Relaxed point defects in C2N3 (Cmce)

Each is one defect in a periodic cell, named by the atoms that it adds and removes. Nearby atoms may have rearranged, and its site needn't be the most stable one. Unless it was free, the lattice is the bulk crystal's, which may come from another functional.

Se in place of one N atom (C32N47Se, atomic moments summing to 0.7 μB), loosely relaxed in r2SCAN+rVV10:
80
Lattice="6.446 8.6975 0 6.446 -8.6975 0 6.446 0 -9.5042" pbc="T T T"
N 10.83 -3.88 -9.343
N 11.62 0.51 -9.307
N 14.025 0.534 -9.33
N 14.874 4.74 -9.25
N 14.976 -3.699 -9.035
N 18.243 0.588 -9.012
N 10.931 4.965 -8.96
C 9.631 -3.467 -8.904
C 12.821 0.989 -8.94
C 16.178 -3.166 -8.741
Se 8.188 0.638 -8.71
C 12.849 -7.436 -8.62
C 9.644 -2.396 -7.963
C 16.151 -1.966 -7.97
C 12.827 2.074 -8.015
C 12.723 -6.215 -7.927
N 12.73 -5.24 -7.296
N 16.065 -1.041 -7.279
N 9.716 -1.569 -7.155
N 12.853 2.883 -7.185
N 9.63 -5.643 -7.102
N 12.856 -1.236 -7.122
N 6.427 -1.288 -6.86
N 9.6 3.125 -6.87
C 9.609 -6.496 -6.319
C 12.828 -2.067 -6.317
C 6.451 -2.226 -6.181
C 9.684 2.205 -6.17
C 9.611 -7.608 -5.426
C 6.467 -3.418 -5.396
C 12.822 -3.174 -5.416
C 9.713 0.993 -5.41
N 8.515 0.423 -5.18
N 7.678 -3.932 -5.114
N 10.919 0.467 -5.144
N 4.369 0.61 -5.076
N 11.715 4.744 -5.103
N 7.58 5.048 -5.06
N 11.621 -3.652 -5.042
N 14.857 0.621 -5.042
N 8.525 -0.678 -4.473
N 10.928 -0.647 -4.454
N 7.689 -5.032 -4.404
N 11.625 -4.769 -4.359
N 4.374 -0.481 -4.352
N 11.729 3.647 -4.39
N 7.588 3.937 -4.366
N 14.86 -0.479 -4.333
C 9.729 -1.123 -4.076
C 6.387 3.402 -4.087
C 12.937 3.183 -4.028
C 9.619 7.695 -4.045
C 6.402 2.192 -3.327
C 9.623 6.505 -3.255
C 9.726 -2.216 -3.161
C 12.951 2.068 -3.138
N 6.437 1.24 -2.668
N 9.641 5.572 -2.57
N 9.685 -3.043 -2.353
N 12.957 1.203 -2.368
N 3.273 1.573 -2.414
N 6.458 -3.213 -2.304
N 9.69 1.082 -2.332
N 6.358 5.708 -2.275
C 6.403 -2.288 -1.61
C 9.652 1.984 -1.608
C 3.3 2.406 -1.609
C 6.453 6.536 -1.47
C 6.383 -1.1 -0.82
C 9.643 3.165 -0.808
C 3.297 3.465 -0.654
N 4.391 -4.969 -0.563
C 6.602 7.635 -0.551
N 5.177 -0.581 -0.532
N 7.584 -0.565 -0.534
N 8.433 3.659 -0.487
N 8.537 -4.791 -0.25
N 1.409 -0.773 -0.293
N 11.835 -0.57 -0.158
N 4.49 3.891 -0.211

Se in place of one N atom (C32N47Se, charge +1), loosely relaxed in HSE06:
80
Lattice="6.446 8.6975 0 6.446 -8.6975 0 6.446 0 -9.5042" pbc="T T T"
N 10.805 -4.047 -9.271
N 14.001 0.578 -9.309
N 14.864 4.734 -9.253
N 11.619 0.529 -9.232
N 14.978 -3.78 -9.066
N 10.915 5.025 -9.142
N 18.264 0.594 -8.964
C 9.633 -3.524 -8.921
C 12.81 1.034 -8.91
C 16.155 -3.206 -8.809
C 12.901 -7.416 -8.585
Se 8.077 0.478 -8.471
C 9.7 -2.392 -8.052
C 12.772 -6.137 -8.015
C 16.115 -2.02 -8.015
C 12.828 2.141 -8.009
N 12.767 -5.148 -7.421
N 9.768 -1.497 -7.331
N 16.065 -1.091 -7.337
N 12.857 2.974 -7.215
N 12.9 -1.165 -7.055
N 9.625 -5.673 -7.024
N 6.463 -1.442 -6.961
N 9.664 3.145 -6.922
C 9.621 -6.542 -6.27
C 12.884 -2.026 -6.292
C 6.46 -2.321 -6.219
C 9.756 2.239 -6.215
C 9.772 1.023 -5.465
C 9.628 -7.676 -5.402
C 6.463 -3.467 -5.36
C 12.867 -3.16 -5.422
N 8.591 0.409 -5.368
N 11.667 -3.637 -5.079
N 4.38 0.506 -5.12
N 10.947 0.533 -5.072
N 7.609 5.033 -5.086
N 7.66 -3.954 -5.029
N 14.887 0.563 -5.003
N 11.718 4.725 -5.04
N 8.551 -0.677 -4.659
N 11.655 -4.734 -4.385
N 4.391 -0.579 -4.405
N 10.918 -0.578 -4.404
N 7.597 3.934 -4.39
N 7.665 -5.025 -4.294
N 14.897 -0.528 -4.298
N 11.724 3.65 -4.309
C 9.708 -1.08 -4.135
C 6.398 3.437 -4.08
C 9.648 7.64 -4.034
C 12.92 3.182 -3.948
C 6.391 2.233 -3.31
C 9.653 -2.161 -3.205
C 9.653 6.473 -3.209
C 12.927 2.066 -3.05
N 6.394 1.278 -2.667
N 9.647 5.574 -2.489
N 6.364 5.942 -2.452
N 9.604 -2.97 -2.388
N 9.541 1.122 -2.439
N 12.936 1.219 -2.271
N 3.264 1.399 -2.288
N 6.42 -3.178 -2.232
C 9.529 1.997 -1.692
C 6.382 -2.241 -1.567
C 3.311 2.299 -1.572
C 6.447 6.737 -1.625
C 6.365 -1.048 -0.782
C 9.552 3.135 -0.831
C 3.313 3.427 -0.695
C 6.573 7.716 -0.595
N 4.318 -5.124 -0.487
N 7.556 -0.511 -0.506
N 8.376 3.672 -0.495
N 5.173 -0.553 -0.449
N 4.495 3.952 -0.37
N 8.56 -4.867 -0.27
N 1.327 -0.78 -0.152
N 11.832 -0.507 -0.083

Se in place of one N atom (C32N47Se, atomic moments summing to 0.7 μB), loosely relaxed in HSE06:
80
Lattice="6.446 8.6975 0 6.446 -8.6975 0 6.446 0 -9.5042" pbc="T T T"
N 10.817 -3.886 -9.312
N 11.649 0.508 -9.257
N 14.032 0.522 -9.268
N 14.882 4.729 -9.218
N 14.982 -3.703 -9.073
N 18.23 0.583 -9.053
N 10.919 4.965 -9.006
C 9.626 -3.462 -8.893
C 12.838 0.996 -8.906
Se 8.142 0.624 -8.795
C 16.173 -3.195 -8.747
C 12.832 -7.472 -8.637
C 9.65 -2.376 -7.967
C 12.843 2.103 -8.004
C 12.71 -6.253 -7.937
C 16.147 -2.015 -7.945
N 12.74 -5.288 -7.305
N 9.7 -1.541 -7.176
N 16.081 -1.106 -7.243
N 12.854 2.931 -7.205
N 9.632 -5.649 -7.066
N 12.879 -1.22 -7.059
N 6.424 -1.315 -6.886
N 9.611 3.103 -6.926
C 9.626 -6.507 -6.299
C 12.863 -2.072 -6.286
C 6.43 -2.244 -6.207
C 9.673 2.198 -6.215
C 9.626 -7.627 -5.415
C 6.44 -3.425 -5.405
C 12.86 -3.202 -5.411
C 9.701 1.005 -5.427
N 8.509 0.468 -5.157
N 7.639 -3.924 -5.099
N 11.668 -3.688 -5.056
N 10.897 0.495 -5.135
N 4.373 0.584 -5.071
N 14.88 0.596 -5.053
N 11.698 4.755 -5.091
N 7.608 5 -5.087
N 8.515 -0.622 -4.453
N 7.649 -5.01 -4.389
N 11.67 -4.788 -4.369
N 10.9 -0.605 -4.443
N 11.71 3.669 -4.378
N 7.613 3.902 -4.393
N 4.373 -0.496 -4.35
N 14.879 -0.489 -4.341
C 9.71 -1.087 -4.085
C 6.421 3.394 -4.077
C 12.907 3.195 -4.032
C 9.626 7.697 -4.033
C 6.434 2.205 -3.285
C 9.702 -2.201 -3.193
C 12.925 2.064 -3.161
C 9.624 6.516 -3.229
N 6.459 1.276 -2.606
N 9.623 5.59 -2.547
N 9.678 -3.045 -2.413
N 12.95 1.192 -2.41
N 3.284 1.543 -2.391
N 6.451 -3.144 -2.324
N 9.678 1.116 -2.327
N 6.372 5.68 -2.275
C 6.415 -2.237 -1.617
C 9.66 2.019 -1.615
C 3.297 2.384 -1.605
C 6.44 6.522 -1.494
C 6.398 -1.069 -0.796
C 9.642 3.19 -0.801
C 3.294 3.465 -0.671
C 6.576 7.621 -0.571
N 4.382 -4.961 -0.537
N 5.204 -0.568 -0.483
N 7.591 -0.56 -0.479
N 8.442 3.661 -0.452
N 8.543 -4.776 -0.298
N 1.377 -0.804 -0.31
N 4.48 3.904 -0.252
N 11.826 -0.564 -0.202

Se in place of one N atom (C32N47Se, charge -1), loosely relaxed in HSE06:
80
Lattice="6.446 8.6975 0 6.446 -8.6975 0 6.446 0 -9.5042" pbc="T T T"
N 10.814 -3.808 -9.339
N 14.967 -3.695 -9.257
N 11.657 0.506 -9.163
N 14.043 0.526 -9.161
N 14.891 4.689 -9.168
N 10.891 4.804 -9.096
N 18.304 0.639 -9.037
C 9.615 -3.432 -8.886
C 16.182 -3.285 -8.856
Se 8.275 0.742 -8.76
C 12.845 1.005 -8.821
C 12.887 -7.411 -8.609
C 9.598 -2.353 -7.959
C 16.199 -2.139 -8.006
C 12.739 -6.214 -7.892
C 12.84 2.134 -7.948
N 12.722 -5.249 -7.252
N 16.146 -1.274 -7.249
N 12.845 2.987 -7.176
N 9.64 -1.549 -7.134
N 12.873 -1.308 -7.056
N 9.651 -5.562 -6.956
N 9.542 3.167 -6.889
N 6.436 -1.242 -6.839
C 9.657 -6.489 -6.277
C 12.863 -2.136 -6.258
C 6.437 -2.18 -6.172
C 9.586 2.217 -6.238
C 9.653 -7.665 -5.468
C 9.637 1.016 -5.465
C 6.433 -3.363 -5.377
C 12.862 -3.24 -5.352
N 10.843 0.506 -5.22
N 14.903 0.512 -5.193
N 7.625 -3.869 -5.055
N 8.459 0.503 -5.098
N 4.394 0.551 -5.101
N 11.687 4.829 -5.053
N 11.67 -3.701 -4.973
N 7.608 4.968 -5.016
N 10.877 -0.584 -4.508
N 14.892 -0.573 -4.482
N 7.626 -4.97 -4.37
N 8.498 -0.579 -4.389
N 4.379 -0.531 -4.385
N 11.686 3.728 -4.366
N 11.667 -4.791 -4.271
N 7.607 3.879 -4.308
C 9.71 -1.063 -4.091
C 9.63 7.654 -4.09
C 12.879 3.223 -4.049
C 6.414 3.382 -3.987
C 12.887 2.026 -3.272
C 9.739 -2.179 -3.206
C 6.417 2.191 -3.197
C 9.619 6.501 -3.248
N 12.903 1.07 -2.631
N 6.434 1.258 -2.525
N 3.184 1.427 -2.473
N 9.616 5.598 -2.536
N 9.735 -3.035 -2.438
N 6.45 -3.057 -2.339
N 9.718 1.089 -2.252
N 6.44 5.706 -2.195
C 6.432 -2.193 -1.579
C 9.726 2 -1.551
C 3.157 2.225 -1.642
C 6.533 6.574 -1.443
C 9.696 3.186 -0.758
C 6.419 -1.056 -0.717
C 3.196 3.332 -0.741
C 6.682 7.708 -0.552
N 4.411 -4.894 -0.545
N 8.472 -4.774 -0.461
N 1.484 -0.688 -0.362
N 5.223 -0.569 -0.388
N 7.607 -0.552 -0.378
N 8.485 3.609 -0.381
N 4.401 3.728 -0.326
N 11.913 -0.513 -0.195

Sb in place of one C atom (C31N48Sb, charge +1), loosely relaxed in r2SCAN+rVV10:
80
Lattice="6.446 8.6975 0 6.446 -8.6975 0 6.446 0 -9.5042" pbc="T T T"
N 11.693 0.545 -9.358
N 14.09 0.547 -9.36
N 10.697 -3.927 -8.941
N 15.084 -3.925 -8.944
C 12.891 0.987 -8.938
N 11.017 4.782 -8.862
N 14.764 4.782 -8.858
C 9.526 -3.335 -8.687
C 16.256 -3.333 -8.694
C 16.213 -2.064 -8.051
C 9.573 -2.066 -8.044
C 12.89 2.046 -7.983
C 12.893 -5.746 -7.847
N 9.638 -1.035 -7.52
N 16.146 -1.032 -7.53
N 12.894 -1.397 -7.209
N 6.447 -1.178 -7.226
N 12.89 2.856 -7.156
N 9.696 -5.848 -7.003
N 9.635 2.846 -7.01
N 12.89 -5.57 -6.701
C 6.446 -2.085 -6.502
C 9.745 -6.742 -6.27
C 12.895 -2.149 -6.327
C 9.586 1.955 -6.273
C 6.444 -3.235 -5.656
C 9.747 -7.869 -5.395
C 9.588 0.832 -5.394
N 7.646 -3.711 -5.274
C 12.894 -3.168 -5.325
N 11.687 4.987 -5.276
N 4.493 0.312 -5.059
N 8.396 0.316 -5.056
N 10.802 0.39 -5.024
N 14.98 0.382 -5.027
N 11.696 -3.586 -4.875
N 7.646 5.108 -4.88
N 7.646 -4.843 -4.615
N 11.686 3.854 -4.616
C 12.889 3.297 -4.401
N 4.472 -0.757 -4.297
N 8.42 -0.752 -4.295
N 14.953 -0.673 -4.252
N 11.696 -4.677 -4.154
N 10.828 -0.665 -4.249
N 7.645 4.017 -4.159
C 6.447 3.446 -3.953
C 9.635 -1.192 -3.922
C 9.703 7.502 -3.923
C 12.89 2.075 -3.662
C 6.448 2.2 -3.261
C 9.658 -2.307 -3.026
C 9.679 6.389 -3.026
N 12.893 1.193 -2.906
N 6.446 1.21 -2.661
N 3.351 1.477 -2.448
N 9.544 1.474 -2.442
N 9.676 -3.158 -2.241
N 9.662 5.539 -2.239
N 6.447 -3.349 -2.096
N 6.451 5.403 -1.858
C 3.437 2.244 -1.583
C 9.458 2.241 -1.577
C 6.445 -2.334 -1.535
C 6.449 6.449 -1.352
C 6.446 -1.091 -0.832
C 6.451 7.711 -0.764
N 5.246 -0.543 -0.582
N 7.647 -0.541 -0.584
C 3.431 3.252 -0.582
C 9.459 3.251 -0.578
Sb 6.446 -6.004 -0.455
N 1.131 -0.264 -0.515
N 11.768 -0.268 -0.514
N 4.202 -5.046 -0.101
N 8.69 -5.044 -0.104
N 1.265 0.837 -0.095
N 11.632 0.832 -0.095
N 4.601 3.725 -0.122
N 8.289 3.725 -0.117

Sb in place of one C atom (C31N48Sb, charge -1), loosely relaxed in r2SCAN+rVV10:
80
Lattice="6.446 8.6975 0 6.446 -8.6975 0 6.446 0 -9.5042" pbc="T T T"
N 10.521 -3.601 -9.258
N 15.269 -3.591 -9.295
N 11.69 0.457 -9.055
N 14.099 0.462 -9.053
N 7.62 0.607 -9.108
N 18.153 0.599 -9.104
C 12.885 -7.456 -8.993
N 11.193 4.922 -8.983
N 14.596 4.918 -8.948
Sb 12.892 -5.268 -8.792
C 9.35 -3.155 -8.819
C 16.439 -3.155 -8.843
C 12.893 0.937 -8.698
C 9.439 -2 -7.988
C 16.346 -2.013 -7.993
C 12.888 2.046 -7.801
N 12.896 -1.776 -7.305
N 16.161 -1.175 -7.216
N 9.623 -1.147 -7.226
N 9.588 3.015 -7.181
N 9.736 -5.691 -7.145
N 12.879 2.89 -7.01
N 6.449 -1.208 -6.926
N 12.883 -5.261 -6.827
C 12.893 -2.8 -6.761
C 9.722 -6.542 -6.36
C 9.606 2.173 -6.386
C 6.447 -2.135 -6.232
C 12.889 -4.108 -6.092
C 9.642 1.084 -5.466
C 9.69 -7.638 -5.448
C 6.445 -3.31 -5.424
N 11.693 -4.091 -5.123
N 7.65 -3.816 -5.106
N 4.426 0.53 -5.091
N 8.462 0.553 -5.103
N 7.647 4.596 -5.13
N 11.686 4.886 -5.102
N 10.861 0.698 -5.05
N 14.916 0.668 -5.037
N 7.648 -4.912 -4.389
N 4.371 -0.573 -4.386
N 8.518 -0.549 -4.397
N 11.686 3.789 -4.386
N 11.731 -5 -4.271
N 10.917 -0.397 -4.334
N 14.865 -0.427 -4.321
N 7.607 3.688 -4.277
C 9.746 -1.013 -4.1
C 12.889 3.294 -4.05
C 9.592 7.658 -4.084
C 6.444 3.048 -3.986
C 9.799 -2.215 -3.335
C 9.543 6.458 -3.316
C 12.888 2.16 -3.182
C 6.445 1.965 -3.104
N 9.829 -3.144 -2.644
N 9.517 5.53 -2.624
N 6.444 1.042 -2.398
N 12.888 1.3 -2.406
N 6.45 -3.09 -2.292
N 3.352 1.39 -2.283
N 9.533 1.41 -2.284
N 6.453 5.702 -2.297
C 3.516 2.285 -1.566
C 9.371 2.293 -1.551
C 6.454 -2.205 -1.545
C 6.448 6.583 -1.544
C 6.453 -1.085 -0.662
C 3.58 3.428 -0.719
C 9.314 3.424 -0.689
C 6.446 7.679 -0.636
N 4.072 -4.709 -0.46
N 8.826 -4.695 -0.502
N 5.247 -0.606 -0.316
N 7.656 -0.6 -0.315
N 1.184 -0.569 -0.196
N 11.706 -0.575 -0.194
N 4.75 3.825 -0.198
N 8.146 3.82 -0.161

Sb in place of one C atom (C31N48Sb, atomic moments summing to 0.7 μB), loosely relaxed in r2SCAN+rVV10:
80
Lattice="6.446 8.6975 0 6.446 -8.6975 0 6.446 0 -9.5042" pbc="T T T"
N 10.643 -4.996 -9.486
N 15.141 -4.999 -9.494
N 11.688 0.702 -9.116
N 14.099 0.702 -9.115
N 10.66 -3.804 -8.875
N 15.126 -3.809 -8.883
N 11.08 4.89 -8.913
N 14.705 4.891 -8.902
C 12.893 1.175 -8.753
C 9.469 -3.272 -8.637
C 16.316 -3.273 -8.644
C 9.506 -2.028 -7.931
C 16.279 -2.031 -7.937
N 12.892 -5.157 -7.79
C 12.892 2.25 -7.818
N 9.573 -1.068 -7.287
N 16.21 -1.072 -7.291
N 6.445 -1.3 -7.019
N 12.891 3.048 -6.98
N 9.649 -5.764 -6.937
N 12.896 -1.07 -6.937
N 9.689 2.933 -6.946
C 6.445 -2.194 -6.281
C 12.896 -2.042 -6.306
C 9.742 -6.637 -6.183
C 9.597 2.063 -6.187
C 12.896 -3.272 -5.583
C 6.446 -3.324 -5.408
C 9.77 -7.759 -5.303
N 11.696 -3.83 -5.341
C 9.57 0.945 -5.303
N 7.651 4.87 -5.339
N 7.646 -3.777 -4.999
N 10.774 0.443 -4.98
N 15.012 0.435 -4.981
N 11.693 4.919 -5
N 4.523 0.491 -4.897
N 8.372 0.498 -4.894
N 11.696 -4.935 -4.637
N 7.651 3.764 -4.635
N 7.646 -4.907 -4.339
N 10.777 -0.651 -4.263
N 15.009 -0.66 -4.266
N 11.694 3.789 -4.339
N 4.52 -0.603 -4.173
N 8.375 -0.594 -4.169
C 6.451 3.321 -4.226
C 12.893 3.212 -4.145
C 9.576 -1.146 -3.915
C 9.766 7.545 -3.916
C 12.893 1.944 -3.482
C 6.45 2.284 -3.248
C 9.595 -2.334 -3.119
C 9.746 6.359 -3.117
N 12.895 0.974 -2.846
N 9.639 -3.266 -2.432
N 6.448 1.532 -2.368
N 6.45 5.403 -2.383
N 9.701 5.428 -2.428
N 6.45 -2.869 -2.329
N 3.254 1.423 -2.261
N 9.639 1.429 -2.259
C 6.45 -1.96 -1.608
C 6.449 6.283 -1.63
C 3.379 2.216 -1.425
C 9.513 2.22 -1.421
C 6.446 7.448 -0.814
C 6.449 -0.835 -0.734
C 3.437 3.277 -0.476
C 9.455 3.278 -0.469
Sb 6.44 -5.365 -0.368
N 11.707 -0.752 -0.425
N 1.183 -0.748 -0.422
N 5.242 -0.355 -0.387
N 7.654 -0.354 -0.387
N 4.621 3.792 -0.172
N 8.274 3.794 -0.165
C 6.442 -7.543 -0.101
N 1.173 0.513 -0.041
N 11.712 0.51 -0.045

Sb in place of one C atom (C31N48Sb, charge +1), loosely relaxed in HSE06:
80
Lattice="6.446 8.6975 0 6.446 -8.6975 0 6.446 0 -9.5042" pbc="T T T"
N 11.697 0.485 -9.309
N 14.081 0.486 -9.309
N 10.694 -3.935 -8.931
N 15.091 -3.934 -8.935
C 12.889 0.939 -8.917
N 11.011 4.809 -8.914
N 14.773 4.809 -8.908
C 9.531 -3.351 -8.673
C 16.254 -3.35 -8.678
C 9.583 -2.093 -8.006
C 16.199 -2.091 -8.012
C 12.891 2.027 -7.994
C 12.892 -5.793 -7.871
N 9.63 -1.07 -7.481
N 16.152 -1.068 -7.487
N 6.445 -1.128 -7.208
N 12.891 2.859 -7.199
N 12.892 -1.366 -7.129
N 9.679 -5.837 -6.986
N 9.658 2.86 -6.99
N 12.889 -5.693 -6.723
C 6.445 -2.041 -6.505
C 9.738 -6.723 -6.256
C 12.892 -2.152 -6.287
C 9.599 1.976 -6.257
C 6.446 -3.213 -5.686
C 9.75 -7.853 -5.383
C 9.586 0.848 -5.382
N 7.64 -3.698 -5.33
C 12.893 -3.216 -5.331
N 11.698 4.999 -5.33
N 4.491 0.347 -5.035
N 8.4 0.35 -5.034
N 10.787 0.382 -5.037
N 14.996 0.377 -5.038
N 11.701 -3.658 -4.926
N 7.64 5.037 -4.928
N 7.64 -4.817 -4.669
N 11.699 3.88 -4.67
C 12.892 3.342 -4.421
N 4.474 -0.713 -4.282
N 8.417 -0.71 -4.28
N 10.806 -0.669 -4.273
N 14.978 -0.674 -4.274
N 11.701 -4.734 -4.199
N 7.638 3.961 -4.203
C 9.619 -1.172 -3.927
C 6.446 3.428 -3.936
C 9.719 7.523 -3.928
C 12.892 2.123 -3.674
C 6.444 2.213 -3.188
C 9.642 -2.289 -3.034
C 9.698 6.406 -3.033
N 12.893 1.235 -2.938
N 6.444 1.249 -2.559
N 3.331 1.458 -2.404
N 9.558 1.459 -2.399
N 9.658 -3.139 -2.258
N 9.682 5.556 -2.257
N 6.446 -3.332 -2.136
N 6.449 5.448 -1.906
C 6.446 -2.336 -1.556
C 3.415 2.224 -1.548
C 9.474 2.224 -1.543
C 6.448 6.474 -1.376
C 6.444 -1.114 -0.815
C 6.448 7.73 -0.773
C 3.433 3.259 -0.57
C 9.459 3.259 -0.565
Sb 6.448 -6.016 -0.467
N 5.252 -0.592 -0.529
N 7.636 -0.591 -0.53
N 1.119 -0.247 -0.525
N 11.776 -0.25 -0.526
N 4.6 3.752 -0.155
N 4.192 -5.037 -0.099
N 8.701 -5.036 -0.102
N 11.651 0.847 -0.12
N 1.244 0.85 -0.12
N 8.292 3.752 -0.149

V in place of one C atom (C31N48V, charge -1, atomic moments summing to 1.7 μB), loosely relaxed in r2SCAN+rVV10:
80
Lattice="6.446 8.6975 0 6.446 -8.6975 0 6.446 0 -9.5042" pbc="T T T"
N 7.989 -0.627 -9.46
N 11.228 -5.567 -9.411
V 12.905 -6.595 -9.115
N 13.943 0.115 -9.141
N 8.012 0.522 -9.122
N 14.449 -4.11 -8.992
N 11.552 0.031 -9.021
N 10.404 4.492 -8.952
C 12.741 0.64 -8.855
C 15.642 -3.602 -8.768
N 11.203 -4.377 -8.741
N 15.245 4.248 -8.74
C 10.009 -3.902 -8.459
C 15.731 -2.294 -8.207
C 12.729 1.908 -8.207
N 12.024 -8.226 -8.077
C 9.992 -2.688 -7.709
N 15.924 -1.266 -7.707
N 12.702 2.92 -7.643
C 5.562 -0.52 -7.47
C 13.098 -6.045 -7.13
N 9.958 -1.724 -7.069
N 7.051 -2.226 -6.877
N 13.03 -1.951 -6.907
C 12.256 6.968 -6.742
N 9.818 3.286 -6.336
N 7.317 -3.329 -6.219
N 9.669 -5.525 -6.136
C 9.841 2.191 -5.953
N 6.617 2.904 -5.993
C 13.046 -2.594 -5.942
N 11.309 6.506 -5.91
C 9.625 -6.608 -5.724
C 12.77 4.839 -5.482
C 9.849 0.871 -5.419
N 8.659 0.267 -5.254
N 14.966 0.061 -5.16
N 11.044 0.286 -5.214
N 11.575 5.41 -5.245
C 9.642 -7.896 -5.124
C 13.012 -3.478 -4.826
C 13.002 3.586 -4.836
N 4.382 0.397 -4.635
N 8.658 -0.821 -4.526
N 11.043 -0.794 -4.476
N 14.955 -1.007 -4.405
N 11.801 -3.797 -4.332
N 13.166 2.568 -4.305
N 7.731 4.861 -4.248
C 9.845 -1.201 -4.02
N 4.363 -0.661 -3.868
C 9.612 7.457 -3.672
N 5.306 3.853 -3.552
N 7.687 3.814 -3.472
C 6.48 3.238 -3.337
C 9.792 -2.184 -2.991
C 6.429 1.962 -2.717
C 9.603 6.418 -2.698
N 2.677 1.205 -2.485
N 9.893 1.178 -2.506
N 6.395 -3.434 -2.379
N 6.362 0.918 -2.222
N 9.655 -2.924 -2.108
N 9.696 5.63 -1.852
C 2.714 2.023 -1.666
C 6.331 -2.584 -1.594
C 10.001 1.886 -1.593
N 12.724 -0.242 -1.43
N 12.767 0.92 -1.103
N 6.532 5.035 -1.098
C 6.825 6.154 -0.972
C 7.063 7.518 -0.811
C 6.301 -1.486 -0.683
C 2.731 3.006 -0.651
C 10.026 2.805 -0.51
N 7.498 -0.995 -0.329
N 3.912 3.476 -0.287
N 5.11 -1.078 -0.216
N 8.853 3.292 -0.153
N 7.977 -5.333 -0.078

V in place of one C atom (C31N48V, charge +1), loosely relaxed in r2SCAN+rVV10:
80
Lattice="6.446 8.6975 0 6.446 -8.6975 0 6.446 0 -9.5042" pbc="T T T"
N 11.692 0.453 -9.153
N 14.094 0.455 -9.155
N 11.093 -4.041 -8.96
N 14.691 -4.043 -8.96
C 12.893 0.99 -8.87
N 10.639 4.681 -8.933
N 15.146 4.683 -8.929
C 9.917 -3.458 -8.722
C 15.868 -3.461 -8.723
C 9.887 -2.193 -8.065
C 15.896 -2.195 -8.066
C 12.892 2.175 -8.083
C 12.892 -5.969 -7.624
N 9.767 -1.194 -7.491
N 16.016 -1.195 -7.494
N 6.449 -0.744 -7.389
N 12.892 3.106 -7.395
N 12.897 -1.615 -7.095
N 9.684 -5.873 -6.973
N 9.658 2.813 -6.982
C 6.448 -1.713 -6.753
N 12.892 -5.687 -6.492
C 9.746 1.921 -6.251
C 9.595 -6.769 -6.246
C 12.895 -2.357 -6.204
C 6.445 -2.932 -6.021
N 7.646 -3.492 -5.77
N 11.692 5.203 -5.773
C 9.564 -7.909 -5.39
C 9.775 0.785 -5.388
C 12.893 -3.337 -5.17
N 4.319 0.229 -5.149
N 8.574 0.229 -5.144
N 14.817 0.356 -4.951
N 7.644 -4.491 -4.924
N 10.968 0.356 -4.945
N 11.692 4.204 -4.927
N 11.701 -3.721 -4.672
N 7.637 4.974 -4.671
N 4.326 -0.847 -4.407
N 8.566 -0.845 -4.401
C 12.891 3.865 -4.429
N 10.961 -0.706 -4.168
N 14.823 -0.707 -4.178
N 11.698 -4.816 -3.96
N 7.639 3.879 -3.959
C 9.759 -1.255 -3.927
C 9.579 7.443 -3.933
C 6.444 3.278 -3.813
C 6.445 -5.535 -3.2
C 6.443 1.972 -3.248
C 9.702 -2.358 -3.018
C 9.633 6.341 -3.022
N 6.444 -2.713 -2.8
N 6.441 0.916 -2.774
N 3.249 1.321 -2.423
N 9.641 1.322 -2.418
N 9.576 -3.192 -2.224
N 9.757 5.509 -2.225
N 6.445 -5.908 -2.104
C 6.446 -1.999 -1.891
C 3.112 2.099 -1.573
C 9.777 2.099 -1.568
N 6.447 5.213 -1.582
C 6.444 6.305 -1.189
C 6.447 -1.019 -0.86
C 6.446 7.638 -0.759
N 1.127 -0.327 -0.566
N 11.762 -0.333 -0.565
C 3.033 3.116 -0.586
C 9.86 3.117 -0.582
N 5.247 -0.601 -0.425
N 7.647 -0.598 -0.428
N 1.045 0.843 -0.278
N 11.846 0.837 -0.276
N 4.206 3.623 -0.183
N 8.687 3.626 -0.18
V 6.442 -6.323 -0.115
N 4.617 -5.195 -0.092
N 8.276 -5.196 -0.093

V in place of one C atom (C31N48V, charge +1), loosely relaxed in HSE06:
80
Lattice="6.446 8.6975 0 6.446 -8.6975 0 6.446 0 -9.5042" pbc="T T T"
N 11.7 0.475 -9.161
N 14.087 0.477 -9.164
N 10.627 4.714 -8.964
N 15.159 4.717 -8.961
N 11.089 -4.045 -8.946
N 14.697 -4.046 -8.946
C 12.893 0.984 -8.85
C 9.923 -3.462 -8.704
C 15.864 -3.464 -8.706
C 9.907 -2.214 -8.011
C 15.881 -2.216 -8.013
C 12.893 2.154 -8.037
C 12.891 -6.03 -7.705
N 9.812 -1.219 -7.439
N 15.977 -1.221 -7.443
N 6.448 -0.792 -7.448
N 12.893 3.073 -7.346
N 9.661 -5.875 -6.972
N 12.894 -1.527 -7.041
N 9.675 2.816 -6.979
C 6.447 -1.754 -6.816
N 12.892 -5.792 -6.57
C 9.605 -6.758 -6.238
C 12.893 -2.306 -6.191
C 9.732 1.936 -6.241
C 6.446 -2.952 -6.044
N 11.697 5.222 -5.752
N 7.641 -3.475 -5.749
C 9.584 -7.889 -5.366
C 9.752 0.808 -5.365
C 12.892 -3.346 -5.212
N 4.329 0.261 -5.11
N 8.561 0.262 -5.108
N 7.64 -4.467 -4.91
N 10.94 0.392 -4.926
N 14.842 0.389 -4.93
N 11.698 4.231 -4.913
N 11.705 -3.763 -4.764
N 7.633 4.933 -4.764
C 12.891 3.866 -4.451
N 4.329 -0.8 -4.364
N 8.561 -0.798 -4.362
N 10.936 -0.667 -4.165
N 14.846 -0.67 -4.169
N 11.703 -4.847 -4.051
N 7.635 3.85 -4.051
C 9.748 -1.218 -3.916
C 6.446 3.281 -3.852
C 9.588 7.478 -3.918
C 6.444 -5.58 -3.241
C 6.444 2.008 -3.21
C 9.705 -2.338 -3.026
C 9.631 6.36 -3.026
N 6.443 0.982 -2.688
N 6.445 -2.841 -2.626
N 3.24 1.329 -2.391
N 9.647 1.329 -2.388
N 9.598 -3.187 -2.255
N 9.738 5.513 -2.253
N 6.445 -5.961 -2.157
C 6.446 -2.067 -1.776
C 3.116 2.107 -1.552
N 6.445 5.186 -1.61
C 9.771 2.108 -1.549
C 6.444 6.271 -1.221
C 6.447 -1.025 -0.805
C 6.446 7.61 -0.798
N 1.119 -0.363 -0.611
N 11.769 -0.367 -0.612
C 3.03 3.14 -0.578
C 9.861 3.141 -0.576
N 5.254 -0.58 -0.413
N 7.641 -0.578 -0.416
N 1.004 0.801 -0.327
N 11.888 0.796 -0.328
V 6.447 -6.372 -0.178
N 4.2 3.66 -0.199
N 8.692 3.662 -0.195
N 4.608 -5.169 -0.107
N 8.283 -5.169 -0.109
